Relaxed structures from a DFT study of S on Si's site at the triple Shockley stacking fault (5,3) on (0001) in SiC (P63mc); 4H polytype

They can include metastable forms, forms that only their symmetry keeps from distorting, and reference structures, such as a clean host or a free molecule. Many lattices were held, and may come from another functional. Learned potentials proposed many of the starting structures, and made any amorphous part.

A periodic cell with the fault and a point defect at one site (144 C, 1 S and 143 Si atoms), relaxed in r2SCAN:
288
Lattice="9.2277 -5.3276 0 0 10.6552 0 -1.538 -0.8879 30.1988" pbc="T T T"
Si 4.614 -2.663 0.008
Si 7.69 -2.663 0.008
Si 0 0 0.008
Si 3.076 0 0.008
Si 6.152 0 0.008
Si 1.538 2.664 0.008
Si 4.614 2.664 0.008
Si 7.69 2.664 0.008
Si 0 5.328 0.008
Si 3.076 5.328 0.008
Si 6.152 5.328 0.008
Si 1.538 7.992 0.008
C 4.614 -2.664 1.9
C 7.69 -2.664 1.901
C 0 0 1.901
C 3.076 0 1.901
C 6.152 0 1.9
C 1.538 2.664 1.901
C 4.614 2.664 1.901
C 7.69 2.664 1.9
C 0 5.328 1.9
C 3.076 5.328 1.9
C 6.152 5.328 1.9
C 1.538 7.991 1.901
Si 6.151 -3.552 2.522
Si 1.538 -0.888 2.522
Si 4.614 -0.888 2.522
Si 7.69 -0.887 2.522
Si 0 1.776 2.522
Si 3.076 1.776 2.522
Si 6.152 1.776 2.522
Si 1.538 4.44 2.522
Si 4.614 4.44 2.522
Si 7.689 4.439 2.522
Si 0 7.103 2.522
Si 3.076 7.103 2.522
C 6.151 -3.553 4.408
C 1.537 -0.889 4.409
C 4.615 -0.889 4.408
C 7.689 -0.888 4.408
C -0.001 1.775 4.409
C 3.076 1.776 4.408
C 6.152 1.775 4.408
C 1.537 4.44 4.408
C 4.613 4.44 4.408
C 7.688 4.438 4.408
C -0.001 7.102 4.408
C 3.076 7.102 4.408
Si 7.688 -4.441 5.036
Si 3.077 -1.778 5.036
Si 6.153 -1.778 5.037
Si 1.537 0.887 5.037
Si 4.615 0.886 5.036
Si 7.689 0.887 5.04
Si 6.149 3.55 5.038
Si -0.001 3.553 5.036
Si 3.076 3.553 5.036
Si 1.537 6.217 5.038
Si 4.613 6.215 5.04
Si -0.002 8.877 5.036
C 7.685 -4.443 6.928
C 3.078 -1.779 6.928
C 6.154 -1.78 6.929
C 1.537 0.886 6.929
C 4.616 0.885 6.928
C 7.689 0.886 6.935
C 6.147 3.548 6.93
C -0.001 3.554 6.928
C 3.075 3.554 6.928
C 1.537 6.218 6.93
C 4.613 6.214 6.935
C -0.004 8.876 6.928
Si 1.537 -0.896 7.543
Si 4.618 -0.893 7.548
Si -0.007 1.777 7.543
Si 3.08 1.777 7.543
Si 1.537 4.444 7.548
Si 7.684 4.435 7.548
Si 6.151 -3.554 7.558
Si 7.689 -0.89 7.558
Si 6.151 1.774 7.558
Si 4.613 4.438 7.558
Si -0.001 7.102 7.558
Si 3.075 7.102 7.558
C 6.148 -3.553 9.449
C 1.537 -0.903 9.426
C 4.618 -0.892 9.432
C 7.687 -0.889 9.449
C -0.013 1.781 9.426
C 3.086 1.781 9.427
C 6.153 1.775 9.449
C 1.537 4.443 9.432
C 4.614 4.439 9.449
C 7.684 4.435 9.432
C -0.001 7.099 9.449
C 3.075 7.1 9.449
Si 0.002 0 10.021
Si 3.071 0 10.021
Si 1.537 2.658 10.022
Si 4.609 -2.663 10.072
Si 7.685 -2.664 10.07
Si 6.147 0 10.072
Si 4.617 2.664 10.07
Si 7.692 2.664 10.072
Si -0.001 5.322 10.072
Si 3.074 5.322 10.072
Si 6.154 5.327 10.072
Si 1.537 7.986 10.07
C -0.018 -0.011 11.921
C 3.092 -0.011 11.921
C 1.537 2.682 11.921
C 4.604 -2.655 11.964
C 7.69 -2.666 11.967
C 6.137 0.001 11.964
C 4.612 2.662 11.967
C 7.698 2.673 11.964
C 0.004 5.313 11.964
C 3.07 5.313 11.964
C 6.165 5.328 11.964
C 1.537 7.991 11.967
S 1.537 0.886 12.06
Si 7.683 -4.424 12.626
Si 3.063 -1.791 12.626
Si 6.145 -1.774 12.604
Si 4.619 0.904 12.626
Si 7.689 0.886 12.6
Si -0.019 3.547 12.626
Si 3.093 3.547 12.626
Si 6.157 3.554 12.604
Si 1.537 6.207 12.604
Si 4.613 6.214 12.6
Si 0.011 8.864 12.626
C 7.694 -4.437 14.494
C 3.07 -1.774 14.494
C 6.149 -1.776 14.486
C 4.608 0.891 14.494
C 7.689 0.887 14.485
C -0.001 3.544 14.494
C 3.077 3.545 14.494
C 6.153 3.552 14.486
C 1.538 6.212 14.486
C 4.613 6.215 14.485
C 0.005 8.881 14.494
C 1.538 0.887 14.599
Si 6.154 -3.551 15.12
Si 1.538 -0.852 15.127
Si 4.609 -0.885 15.117
Si 7.69 -0.892 15.12
Si 0.032 1.756 15.127
Si 3.044 1.757 15.127
Si 6.149 1.777 15.12
Si 1.538 4.433 15.117
Si 4.614 4.436 15.12
Si 7.695 4.442 15.117
Si 0.002 7.104 15.12
Si 3.073 7.105 15.12
C 6.15 -3.55 17.003
C 1.538 -0.903 17.022
C 4.612 -0.887 17.002
C 7.687 -0.887 17.003
C -0.012 1.783 17.022
C 3.09 1.784 17.022
C 6.155 1.778 17.003
C 1.538 4.437 17.002
C 4.617 4.441 17.004
C 7.692 4.441 17.002
C 0.001 7.101 17.003
C 3.076 7.101 17.003
Si 4.612 -2.663 17.634
Si 7.688 -2.663 17.641
Si 0.005 0.003 17.637
Si 3.072 0.003 17.637
Si 6.151 0.002 17.634
Si 1.539 2.658 17.637
Si 4.617 2.665 17.642
Si 7.693 2.665 17.634
Si 0 5.326 17.634
Si 3.077 5.326 17.634
Si 6.154 5.329 17.634
Si 1.538 7.99 17.641
C 4.613 -2.663 19.526
C 7.685 -2.66 19.533
C 0 0 19.53
C 3.077 0.001 19.53
C 6.152 0.002 19.526
C 1.539 2.665 19.53
C 4.62 2.668 19.533
C 7.692 2.665 19.526
C 0 5.327 19.526
C 3.078 5.327 19.526
C 6.154 5.33 19.526
C 1.539 7.986 19.533
Si -0.001 1.777 20.15
Si 6.151 -3.55 20.152
Si 1.539 -0.889 20.15
Si 4.614 -0.887 20.15
Si 7.689 -0.887 20.152
Si 3.078 1.778 20.15
Si 6.154 1.778 20.152
Si 1.539 4.439 20.15
Si 4.617 4.441 20.152
Si 7.692 4.441 20.15
Si 0.001 7.102 20.152
Si 3.076 7.102 20.152
C 6.151 -3.551 22.038
C 1.538 -0.888 22.038
C 4.615 -0.888 22.037
C 7.69 -0.886 22.038
C 0 1.777 22.037
C 3.077 1.777 22.038
C 6.153 1.776 22.038
C 1.538 4.441 22.037
C 4.615 4.441 22.038
C 7.69 4.44 22.037
C 0 7.103 22.038
C 3.077 7.103 22.039
Si 7.69 -4.439 22.661
Si 3.077 -1.775 22.661
Si 6.152 -1.775 22.662
Si 1.538 0.889 22.661
Si 4.615 0.889 22.661
Si 7.69 0.889 22.663
Si 0 3.553 22.661
Si 3.076 3.553 22.661
Si 6.152 3.553 22.662
Si 1.538 6.216 22.662
Si 4.614 6.216 22.663
Si 0 8.88 22.661
C 7.69 -4.439 24.548
C 3.077 -1.775 24.548
C 6.152 -1.775 24.548
C 1.538 0.889 24.548
C 4.615 0.889 24.548
C 7.69 0.889 24.549
C 0 3.553 24.548
C 3.076 3.553 24.548
C 6.152 3.552 24.549
C 1.538 6.216 24.548
C 4.614 6.216 24.549
C 0 8.88 24.548
Si 4.615 -2.663 25.177
Si 7.69 -2.663 25.177
Si 0.001 0.001 25.177
Si 3.076 0.001 25.177
Si 6.153 0.001 25.177
Si 1.538 2.665 25.177
Si 4.614 2.665 25.177
Si 7.69 2.665 25.177
Si 0.001 5.329 25.177
Si 3.076 5.329 25.177
Si 6.152 5.328 25.177
Si 1.539 7.992 25.177
C 4.614 -2.663 27.07
C 7.69 -2.663 27.069
C 0 0.001 27.069
C 3.076 0.001 27.069
C 6.152 0.001 27.07
C 1.538 2.664 27.069
C 4.614 2.664 27.069
C 7.69 2.665 27.07
C 0 5.328 27.07
C 3.076 5.328 27.07
C 6.152 5.328 27.07
C 1.538 7.992 27.07
Si 7.69 -4.439 27.691
Si 3.076 -1.775 27.691
Si 6.152 -1.775 27.691
Si 1.538 0.889 27.691
Si 4.614 0.889 27.691
Si 7.69 0.889 27.692
Si 0 3.552 27.691
Si 3.076 3.552 27.691
Si 6.152 3.552 27.691
Si 1.538 6.216 27.691
Si 4.614 6.216 27.691
Si 0 8.88 27.691
C 7.69 -4.439 29.578
C 3.076 -1.775 29.578
C 6.152 -1.775 29.578
C 1.538 0.888 29.578
C 4.614 0.888 29.578
C 7.69 0.888 29.578
C 0 3.552 29.578
C 3.076 3.552 29.578
C 6.152 3.552 29.578
C 1.538 6.216 29.578
C 4.614 6.216 29.578
C 0 8.88 29.578

A periodic cell with the fault and a point defect at one site (144 C, 1 S and 143 Si atoms), relaxed in r2SCAN:
288
Lattice="9.2277 -5.3276 0 0 10.6552 0 -1.538 -0.8879 30.1988" pbc="T T T"
Si 7.684 -2.667 0.007
Si 3.07 -0.004 0.007
Si 6.146 -0.004 0.007
Si 9.222 -0.004 0.008
Si 1.532 2.66 0.008
Si 4.608 2.66 0.007
Si 7.684 2.66 0.007
Si 3.07 5.324 0.008
Si 6.146 5.324 0.007
Si 9.222 5.324 0.007
Si 1.532 7.988 0.008
Si 4.608 7.988 0.008
C 4.605 -2.669 1.9
C 7.681 -2.669 1.9
C -0.009 -0.005 1.9
C 3.067 -0.005 1.9
C 6.143 -0.006 1.9
C 1.529 2.658 1.9
C 4.605 2.659 1.899
C 7.681 2.658 1.9
C -0.009 5.322 1.9
C 3.066 5.323 1.9
C 6.143 5.323 1.899
C 1.529 7.986 1.9
Si 6.142 -3.557 2.525
Si 1.529 -0.894 2.525
Si 4.604 -0.894 2.525
Si 7.68 -0.894 2.526
Si -0.009 1.77 2.525
Si 3.067 1.77 2.525
Si 6.142 1.77 2.524
Si 1.528 4.434 2.525
Si 4.604 4.434 2.524
Si 7.68 4.434 2.524
Si -0.009 7.098 2.525
Si 3.066 7.098 2.526
C 6.139 -3.558 4.411
C 1.525 -0.896 4.411
C 4.6 -0.896 4.412
C 7.677 -0.896 4.412
C -0.013 1.768 4.411
C 3.063 1.768 4.411
C 6.139 1.767 4.409
C 1.525 4.432 4.412
C 4.6 4.433 4.409
C 7.676 4.432 4.409
C -0.012 7.095 4.411
C 3.063 7.096 4.412
Si 7.676 -4.447 5.042
Si 3.062 -1.783 5.045
Si 6.138 -1.783 5.045
Si 1.524 0.88 5.043
Si 4.601 0.88 5.042
Si 7.677 0.88 5.043
Si -0.013 3.543 5.045
Si 3.062 3.544 5.042
Si 6.137 3.543 5.039
Si 1.525 6.207 5.045
Si 4.601 6.208 5.043
Si -0.014 8.871 5.042
C 7.672 -4.45 6.932
C 3.058 -1.784 6.938
C 6.134 -1.783 6.94
C 1.521 0.878 6.935
C 4.597 0.879 6.936
C 7.675 0.878 6.935
C -0.016 3.541 6.938
C 3.06 3.542 6.936
C 6.132 3.54 6.927
C 1.523 6.204 6.94
C 4.598 6.207 6.935
C -0.017 8.869 6.932
Si 6.136 -3.561 7.563
Si 1.516 -0.897 7.562
Si 4.595 -0.895 7.564
Si 7.674 -0.896 7.562
Si -0.019 1.762 7.562
Si 3.059 1.766 7.556
Si 6.137 1.767 7.558
Si 1.523 4.427 7.564
Si 4.599 4.431 7.558
Si 7.668 4.427 7.556
Si -0.016 7.094 7.562
Si 3.061 7.094 7.563
C 6.136 -3.558 9.449
C 1.513 -0.897 9.447
C 7.675 -0.897 9.449
C -0.02 1.758 9.447
C 6.137 1.765 9.444
C 4.597 4.432 9.444
C 7.664 4.425 9.426
C -0.014 7.093 9.449
C 3.06 7.095 9.449
C 4.593 -0.891 9.462
C 3.061 1.767 9.451
C 1.525 4.423 9.462
Si 4.597 -2.671 10.076
Si 7.677 -2.675 10.077
Si -0.032 -0.019 10.105
Si 3.039 -0.008 10.052
Si 6.141 -0.005 10.079
Si 1.513 2.636 10.052
Si 4.609 2.661 10.072
Si 7.674 2.658 10.075
Si -0.014 5.317 10.076
Si 3.067 5.32 10.079
Si 6.139 5.317 10.075
Si 1.522 7.986 10.077
C -0.095 -0.055 11.925
C 7.677 -2.676 11.963
C 4.599 -2.649 11.963
C 3.115 0.005 11.968
C 6.159 -0.008 11.965
C 7.681 2.637 11.962
C 1.562 2.695 11.968
C 4.626 2.671 11.955
C 0.006 5.307 11.963
C 3.072 5.338 11.965
C 6.124 5.333 11.962
C 1.521 7.986 11.963
Si 7.701 -4.469 12.567
Si 3.047 -1.799 12.594
Si 6.146 -1.779 12.589
Si 4.652 0.913 12.607
Si 7.693 0.878 12.588
Si -0.035 3.538 12.594
Si 3.117 3.572 12.607
Si 6.162 3.557 12.581
Si 1.532 6.212 12.589
Si 4.607 6.223 12.588
Si -0.019 8.903 12.567
S 1.97 1.137 12.768
C 7.687 -4.441 14.467
C 3.076 -1.77 14.474
C 6.154 -1.776 14.476
C 1.57 0.906 14.509
C 4.638 0.888 14.488
C 7.698 0.885 14.477
C 0.005 3.548 14.474
C 3.088 3.572 14.488
C 6.158 3.555 14.475
C 1.54 6.217 14.476
C 4.616 6.224 14.477
C -0.002 8.877 14.467
Si 6.156 -3.55 15.097
Si 1.528 -0.913 15.09
Si 4.624 -0.885 15.105
Si 7.69 -0.886 15.103
Si -0.026 1.78 15.09
Si 3.126 1.805 15.113
Si 6.17 1.78 15.108
Si 1.545 4.447 15.105
Si 7.696 4.443 15.097
Si 4.628 4.453 15.108
Si 0.003 7.106 15.097
Si 3.078 7.102 15.103
C 6.161 -3.548 16.987
C 1.547 -0.874 16.976
C 4.621 -0.885 16.99
C 7.698 -0.885 16.988
C 0.017 1.776 16.976
C 3.096 1.787 16.998
C 6.164 1.782 16.994
C 1.545 4.444 16.99
C 4.625 4.447 16.994
C 7.698 4.444 16.988
C 0.008 7.109 16.987
C 3.083 7.109 16.988
Si 4.623 -2.66 17.62
Si 7.699 -2.661 17.616
Si 0.007 0.003 17.615
Si 3.088 0.008 17.618
Si 6.16 0.004 17.621
Si 1.551 2.669 17.618
Si 4.63 2.673 17.629
Si 7.7 2.669 17.622
Si 0.007 5.333 17.62
Si 3.084 5.332 17.621
Si 6.162 5.333 17.622
Si 1.546 7.998 17.615
C 4.621 -2.661 19.512
C 7.698 -2.662 19.509
C 0.007 0.004 19.509
C 3.082 0.003 19.511
C 6.158 0.003 19.513
C 1.544 2.667 19.511
C 4.623 2.669 19.518
C 7.697 2.668 19.514
C 0.006 5.332 19.512
C 3.082 5.331 19.513
C 6.159 5.332 19.514
C 1.544 7.997 19.508
Si 6.159 -3.549 20.137
Si 1.544 -0.884 20.136
Si 4.62 -0.885 20.137
Si 7.696 -0.885 20.136
Si 0.007 1.779 20.136
Si 3.083 1.779 20.137
Si 6.16 1.779 20.14
Si 1.544 4.443 20.137
Si 4.621 4.444 20.14
Si 7.697 4.443 20.138
Si 0.007 7.107 20.137
Si 3.082 7.107 20.136
C 6.155 -3.55 22.024
C 1.541 -0.886 22.023
C 4.617 -0.886 22.024
C 7.693 -0.887 22.023
C 0.003 1.777 22.023
C 3.079 1.777 22.024
C 6.156 1.777 22.026
C 1.541 4.441 22.024
C 4.617 4.442 22.026
C 7.693 4.441 22.024
C 0.004 7.105 22.024
C 3.078 7.105 22.023
Si 7.693 -4.438 22.651
Si 3.078 -1.774 22.651
Si 6.154 -1.774 22.651
Si 1.541 0.889 22.651
Si 4.617 0.889 22.651
Si 7.693 0.889 22.651
Si 0.003 3.553 22.651
Si 3.079 3.553 22.651
Si 6.155 3.553 22.652
Si 1.541 6.217 22.651
Si 4.617 6.218 22.651
Si 0.003 8.881 22.651
C 7.69 -4.44 24.537
C 3.076 -1.776 24.537
C 6.152 -1.776 24.538
C 1.538 0.888 24.537
C 4.614 0.888 24.538
C 7.691 0.888 24.538
C 0.001 3.552 24.537
C 3.076 3.552 24.538
C 6.152 3.552 24.538
C 1.539 6.215 24.537
C 4.614 6.216 24.538
C 0.001 8.879 24.538
Si 4.614 -2.664 25.17
Si 7.69 -2.664 25.17
Si 0 0 25.17
Si 3.076 0 25.17
Si 6.152 0 25.17
Si 1.538 2.663 25.17
Si 4.614 2.663 25.17
Si 7.69 2.663 25.17
Si 0 5.327 25.17
Si 3.076 5.327 25.17
Si 6.152 5.328 25.17
Si 1.538 7.991 25.17
C 4.612 -2.665 27.062
C 7.688 -2.666 27.062
C -0.002 -0.002 27.062
C 3.074 -0.002 27.062
C 6.15 -0.002 27.062
C 1.536 2.662 27.062
C 4.612 2.662 27.062
C 7.688 2.662 27.062
C -0.002 5.326 27.062
C 3.074 5.326 27.062
C 6.15 5.326 27.062
C 1.536 7.99 27.062
Si 7.687 -4.442 27.688
Si 3.073 -1.778 27.688
Si 6.149 -1.778 27.688
Si 1.535 0.886 27.687
Si 4.611 0.886 27.688
Si 7.687 0.886 27.688
Si -0.003 3.55 27.688
Si 3.073 3.55 27.688
Si 6.149 3.55 27.687
Si 1.535 6.214 27.688
Si 4.611 6.214 27.688
Si -0.003 8.877 27.688
C 7.685 -4.443 29.574
C 3.071 -1.779 29.574
C 6.147 -1.779 29.574
C 1.533 0.885 29.574
C 4.609 0.884 29.574
C 7.685 0.884 29.574
C -0.005 3.548 29.574
C 3.071 3.549 29.574
C 6.147 3.548 29.574
C 1.533 6.212 29.574
C 4.609 6.212 29.574
C -0.005 8.876 29.574

A periodic cell with the fault and a point defect at one site (144 C, 1 S and 143 Si atoms), relaxed in r2SCAN:
288
Lattice="9.2277 -5.3276 0 0 10.6552 0 -1.538 -0.8879 30.1988" pbc="T T T"
Si 4.617 -2.666 0.007
Si 7.693 -2.666 0.007
Si 0.003 -0.002 0.007
Si 3.079 -0.002 0.007
Si 6.155 -0.002 0.007
Si 1.541 2.662 0.007
Si 4.617 2.662 0.007
Si 7.693 2.662 0.008
Si 0.004 5.326 0.007
Si 3.08 5.326 0.008
Si 6.155 5.325 0.007
Si 1.542 7.99 0.007
C 4.62 -2.667 1.9
C 7.696 -2.667 1.899
C 0.006 -0.003 1.9
C 3.082 -0.003 1.9
C 6.159 -0.003 1.9
C 1.544 2.661 1.9
C 4.62 2.661 1.9
C 7.697 2.661 1.9
C 0.007 5.325 1.9
C 3.083 5.324 1.9
C 6.158 5.324 1.9
C 1.544 7.989 1.9
Si 6.159 -3.556 2.524
Si 1.545 -0.891 2.525
Si 4.621 -0.891 2.524
Si 7.697 -0.891 2.524
Si 0.007 1.773 2.524
Si 3.083 1.773 2.525
Si 6.159 1.773 2.525
Si 1.545 4.437 2.525
Si 4.621 4.436 2.526
Si 7.697 4.436 2.525
Si 0.007 7.1 2.526
Si 3.082 7.1 2.525
C 6.161 -3.558 4.409
C 1.547 -0.893 4.411
C 4.623 -0.893 4.41
C 7.7 -0.892 4.409
C 0.009 1.771 4.41
C 3.085 1.771 4.411
C 6.161 1.772 4.411
C 1.547 4.435 4.412
C 4.623 4.435 4.412
C 7.699 4.435 4.412
C 0.009 7.099 4.412
C 3.084 7.098 4.411
Si 7.699 -4.445 5.042
Si 3.085 -1.781 5.042
Si 6.163 -1.782 5.039
Si 1.548 0.883 5.043
Si 4.624 0.883 5.042
Si 7.699 0.884 5.043
Si 0.009 3.547 5.043
Si 3.085 3.546 5.045
Si 6.162 3.548 5.046
Si 1.547 6.21 5.045
Si 4.623 6.211 5.043
Si 0.01 8.875 5.045
C 7.701 -4.446 6.936
C 3.088 -1.784 6.933
C 6.167 -1.785 6.927
C 1.549 0.881 6.935
C 4.626 0.881 6.933
C 7.7 0.882 6.935
C 0.011 3.544 6.936
C 3.086 3.543 6.938
C 6.164 3.547 6.94
C 1.548 6.206 6.94
C 4.624 6.209 6.935
C 0.012 8.874 6.938
Si 6.162 -3.558 7.558
Si 1.554 -0.895 7.562
Si 4.63 -0.898 7.556
Si 7.7 -0.894 7.558
Si 0.011 1.769 7.557
Si 3.089 1.764 7.562
Si 6.162 1.769 7.563
Si 1.548 4.429 7.564
Si 4.624 4.434 7.563
Si 7.703 4.436 7.564
Si 0.01 7.097 7.563
Si 3.087 7.097 7.563
C 6.162 -3.56 9.444
C 1.558 -0.894 9.447
C 4.634 -0.9 9.426
C 7.702 -0.893 9.444
C 3.091 1.761 9.447
C 6.163 1.772 9.449
C 4.624 4.433 9.449
C 0.01 7.097 9.449
C 3.085 7.095 9.449
C 0.01 1.769 9.452
C 1.545 4.425 9.462
C 7.706 4.44 9.462
Si 4.625 -2.667 10.075
Si 7.69 -2.664 10.072
Si 0.032 -0.006 10.053
Si 3.103 -0.016 10.104
Si 6.16 -0.009 10.075
Si 1.559 2.638 10.053
Si 4.622 2.655 10.077
Si 7.701 2.66 10.076
Si 0.005 5.323 10.079
Si 3.085 5.319 10.076
Si 6.158 5.325 10.079
Si 1.549 7.988 10.077
C 3.168 -0.054 11.924
C 4.619 -2.689 11.962
C 7.674 -2.655 11.956
C -0.042 0.007 11.969
C 6.176 0.008 11.962
C 1.51 2.697 11.969
C 4.622 2.653 11.963
C 7.701 2.68 11.963
C 0 5.339 11.965
C 3.067 5.309 11.963
C 6.142 5.321 11.965
C 1.551 7.988 11.962
Si 7.648 -4.413 12.607
Si 3.092 -1.752 12.567
Si 6.138 -1.768 12.581
Si 4.6 0.861 12.567
Si 7.693 0.897 12.588
Si 3.107 3.54 12.594
Si 6.153 3.55 12.589
Si -0.045 3.574 12.607
Si 1.54 6.214 12.589
Si 4.608 6.207 12.588
Si 0.025 8.858 12.594
S 1.108 1.136 12.767
C 7.664 -4.438 14.488
C 3.076 -1.776 14.467
C 6.144 -1.771 14.475
C 1.504 0.907 14.509
C 4.614 0.888 14.467
C 7.685 0.898 14.477
C 3.068 3.55 14.474
C -0.015 3.573 14.488
C 6.147 3.553 14.476
C 1.534 6.219 14.476
C 4.603 6.214 14.477
C -0.003 8.887 14.474
Si 6.131 -3.546 15.108
Si 1.546 -0.912 15.09
Si 4.605 -0.883 15.097
Si 7.674 -0.873 15.108
Si -0.052 1.806 15.113
Si 3.1 1.781 15.09
Si 6.146 1.779 15.097
Si 1.528 4.448 15.105
Si 4.611 4.443 15.102
Si 7.677 4.444 15.105
Si -0.005 7.104 15.102
Si 3.07 7.107 15.097
C 6.138 -3.545 16.994
C 1.527 -0.873 16.976
C 4.605 -0.883 16.988
C 7.677 -0.88 16.994
C -0.021 1.788 16.998
C 3.057 1.777 16.976
C 6.141 1.781 16.987
C 1.53 4.445 16.99
C 4.604 4.444 16.988
C 7.681 4.444 16.99
C -0.009 7.11 16.988
C 3.066 7.11 16.987
Si 4.602 -2.657 17.622
Si 7.672 -2.654 17.629
Si -0.013 0.009 17.618
Si 3.068 0.004 17.615
Si 6.14 0.006 17.622
Si 1.523 2.67 17.618
Si 4.603 2.668 17.615
Si 7.68 2.668 17.62
Si -0.01 5.333 17.62
Si 3.067 5.334 17.62
Si 6.142 5.333 17.62
Si 1.528 7.998 17.615
C 4.605 -2.659 19.514
C 7.679 -2.658 19.518
C -0.008 0.004 19.51
C 3.067 0.005 19.508
C 6.142 0.005 19.514
C 1.53 2.668 19.511
C 4.603 2.667 19.508
C 7.681 2.667 19.512
C -0.008 5.332 19.512
C 3.068 5.333 19.512
C 6.143 5.331 19.512
C 1.529 7.998 19.508
Si 6.142 -3.548 20.14
Si 1.53 -0.883 20.136
Si 4.605 -0.884 20.137
Si 7.681 -0.883 20.14
Si -0.009 1.78 20.137
Si 3.067 1.779 20.136
Si 6.143 1.78 20.137
Si 1.53 4.444 20.137
Si 4.605 4.443 20.136
Si 7.682 4.443 20.137
Si -0.008 7.108 20.136
Si 3.067 7.108 20.137
C 6.144 -3.55 22.025
C 1.531 -0.885 22.023
C 4.607 -0.885 22.024
C 7.683 -0.885 22.025
C -0.007 1.778 22.024
C 3.069 1.778 22.023
C 6.145 1.779 22.023
C 1.531 4.442 22.024
C 4.607 4.442 22.023
C 7.683 4.442 22.024
C -0.006 7.107 22.023
C 3.068 7.106 22.023
Si 7.684 -4.437 22.651
Si 3.069 -1.773 22.651
Si 6.145 -1.773 22.651
Si 1.532 0.89 22.651
Si 4.607 0.89 22.651
Si 7.683 0.891 22.651
Si -0.006 3.554 22.651
Si 3.07 3.554 22.651
Si 6.146 3.554 22.651
Si 1.531 6.218 22.651
Si 4.607 6.218 22.651
Si -0.006 8.882 22.65
C 7.687 -4.439 24.537
C 3.072 -1.775 24.537
C 6.148 -1.775 24.538
C 1.535 0.889 24.537
C 4.61 0.889 24.537
C 7.686 0.889 24.537
C -0.003 3.553 24.537
C 3.073 3.553 24.537
C 6.148 3.553 24.537
C 1.535 6.216 24.537
C 4.61 6.216 24.537
C -0.003 8.88 24.537
Si 4.611 -2.663 25.17
Si 7.687 -2.663 25.169
Si -0.003 0.001 25.169
Si 3.073 0.001 25.169
Si 6.149 0.001 25.17
Si 1.535 2.665 25.169
Si 4.611 2.665 25.169
Si 7.687 2.665 25.169
Si -0.003 5.329 25.169
Si 3.073 5.328 25.17
Si 6.149 5.328 25.169
Si 1.535 7.992 25.169
C 4.614 -2.664 27.062
C 7.69 -2.664 27.062
C 0 0 27.062
C 3.076 0 27.062
C 6.152 0 27.062
C 1.538 2.663 27.062
C 4.614 2.663 27.062
C 7.69 2.664 27.062
C 0 5.327 27.062
C 3.076 5.327 27.062
C 6.152 5.327 27.062
C 1.538 7.991 27.062
Si 7.69 -4.44 27.687
Si 3.076 -1.776 27.687
Si 6.152 -1.776 27.687
Si 1.538 0.887 27.687
Si 4.614 0.887 27.688
Si 7.69 0.888 27.688
Si 0 3.551 27.687
Si 3.076 3.551 27.687
Si 6.152 3.551 27.687
Si 1.538 6.215 27.688
Si 4.614 6.215 27.688
Si 0 8.879 27.687
C 7.693 -4.441 29.574
C 3.079 -1.778 29.574
C 6.155 -1.777 29.574
C 1.541 0.886 29.574
C 4.617 0.886 29.574
C 7.693 0.886 29.574
C 3.079 3.55 29.574
C 6.155 3.55 29.574
C 0.003 3.55 29.574
C 1.541 6.214 29.574
C 4.617 6.214 29.574
C 0.003 8.878 29.574
